Relaxed crystal structures

Sc3Ga5O12 (Ia-3d), relaxed in HSE06+D3:
{"group": "Ia-3d", "cell": {"a": 11.86}, "sites": [["Sc", "24c", 0.125, 0, 0.25], ["Ga", "16a", 0, 0, 0], ["Ga", "24d", 0.375, 0, 0.25], ["O", "96h", 0.0242, 0.0603, 0.6519]]}

La3Sc5O12 (Ia-3d), relaxed in HSE06+D3:
{"group": "Ia-3d", "cell": {"a": 13.023}, "sites": [["La", "24c", 0.125, 0, 0.25], ["Sc", "16a", 0, 0, 0], ["Sc", "24d", 0.375, 0, 0.25], ["O", "96h", 0.027, 0.0549, 0.6502]]}

La3Ga5O12 (Ia-3d), relaxed in HSE06+D3:
{"group": "Ia-3d", "cell": {"a": 12.554}, "sites": [["La", "24c", 0.125, 0, 0.25], ["Ga", "16a", 0, 0, 0], ["Ga", "24d", 0.375, 0, 0.25], ["O", "96h", 0.0314, 0.0506, 0.6478]]}

Er3Ga5O12 (Ia-3d), relaxed in HSE06+D3:
{"group": "Ia-3d", "cell": {"a": 12.123}, "sites": [["Er", "24c", 0.125, 0, 0.25], ["Ga", "16a", 0, 0, 0], ["Ga", "24d", 0.375, 0, 0.25], ["O", "96h", 0.0271, 0.057, 0.6503]]}

Sc3Al5O12 (Ia-3d), relaxed in HSE06+D3:
{"group": "Ia-3d", "cell": {"a": 11.57}, "sites": [["Sc", "24c", 0.125, 0, 0.25], ["Al", "16a", 0, 0, 0], ["Al", "24d", 0.375, 0, 0.25], ["O", "96h", 0.0273, 0.0555, 0.6508]]}

Tm3Al5O12 (Ia-3d), relaxed in HSE06+D3:
{"group": "Ia-3d", "cell": {"a": 11.806}, "sites": [["Tm", "24c", 0.125, 0, 0.25], ["Al", "16a", 0, 0, 0], ["Al", "24d", 0.375, 0, 0.25], ["O", "96h", 0.0298, 0.0527, 0.6494]]}
